Relaxed surfaces of SnSe2 (Fd-3m)

Miller indices refer to the conventional cell with roughly a = 10.8 Å. A slab's termination, or an adsorbate's site, needn't be the most stable one. Unless it was free, the lattice is the bulk crystal's, which may come from another functional.

A (111) slab (32 Se and 16 Sn atoms), relaxed in RPBE:
48
Lattice="7.9485 0 0 0 13.7672 0 0 0 27.2599" pbc="T T F"
Sn 2.054 5.881 7.13
Se 7.38 13.23 8.541
Se 6.165 11.126 8.551
Se 5.934 3.467 8.681
Se 2.017 3.578 8.661
Se 0.085 6.949 8.751
Se 4.017 6.953 8.778
Se 2.009 10.406 8.848
Se 3.641 0.172 8.965
Sn 5.741 1.154 10.261
Sn 0.014 4.604 10.256
Sn 4.007 4.637 10.316
Sn 2.06 8.082 10.374
Sn 3.935 11.708 10.366
Sn 0.093 11.451 10.587
Se 7.867 2.269 11.738
Se 6.037 5.693 11.915
Se 2.022 5.75 11.869
Se 3.994 9.338 11.931
Se 4.005 2.424 11.972
Se 0.106 9.157 12.018
Se 5.968 12.68 11.971
Se 1.995 12.619 12.129
Sn 6.037 3.434 13.514
Sn 2.063 10.332 13.691
Se 5.969 1.148 15.077
Se 1.994 1.086 15.234
Se 4.08 4.609 15.188
Se 0.03 11.343 15.234
Se 0.019 4.428 15.275
Se 5.997 8.016 15.337
Se 2.063 8.074 15.291
Se 3.892 11.498 15.467
Sn 4.067 2.315 16.619
Sn 7.909 2.058 16.84
Sn 6.034 5.685 16.831
Sn 0.032 9.13 16.89
Sn 3.988 9.162 16.95
Sn 1.767 12.613 16.945
Se 7.615 13.594 18.241
Se 5.984 3.361 18.357
Se 0.043 6.814 18.427
Se 4.06 6.817 18.455
Se 5.991 10.189 18.544
Se 1.96 10.299 18.525
Se 3.405 0.536 18.665
Se 2.191 2.641 18.655
Sn 6.028 7.885 20.076

A (111) slab with H added as an adsorbate (1 H, 32 Se and 16 Sn atoms), relaxed in RPBE with the first 33 atoms held:
49
Lattice="7.9485 0 0 0 13.7672 0 0 0 27.2599" pbc="T T F"
Sn 2.054 5.881 5.88
Se 6.165 11.126 7.301
Se 7.38 13.23 7.291
Se 5.934 3.467 7.431
Se 2.017 3.578 7.411
Se 0.085 6.949 7.501
Se 4.017 6.953 7.528
Se 2.009 10.406 7.598
Se 3.641 0.172 7.715
Sn 5.741 1.154 9.011
Sn 0.014 4.604 9.006
Sn 4.007 4.637 9.066
Sn 2.06 8.082 9.124
Sn 3.935 11.708 9.116
Sn 0.093 11.451 9.337
Se 7.867 2.269 10.488
Se 2.022 5.75 10.619
Se 4.005 2.424 10.722
Se 6.037 5.693 10.665
Se 3.994 9.338 10.681
Se 5.968 12.68 10.721
Se 0.106 9.157 10.768
Se 1.995 12.619 10.879
Sn 6.037 3.434 12.264
Sn 2.063 10.332 12.441
Se 5.969 1.148 13.827
Se 4.08 4.609 13.938
Se 1.994 1.086 13.984
Se 0.019 4.428 14.025
Se 2.063 8.074 14.041
Se 0.03 11.343 13.984
Se 5.997 8.016 14.087
Se 3.892 11.498 14.217
Sn 4.041 2.333 15.39
Sn 7.888 2.142 15.52
Sn 6.007 5.69 15.598
Sn 0.03 9.102 15.649
Sn 1.831 12.563 15.644
Sn 3.986 9.14 15.71
H 6.582 13.026 16.256
Se 5.961 3.334 17.142
Se 0.036 6.787 17.203
Se 4.036 6.801 17.232
Se 7.602 13.611 17.155
Se 5.984 10.171 17.313
Se 1.95 10.296 17.287
Se 2.108 2.611 17.436
Se 3.265 0.483 17.504
Sn 6.018 7.863 18.841
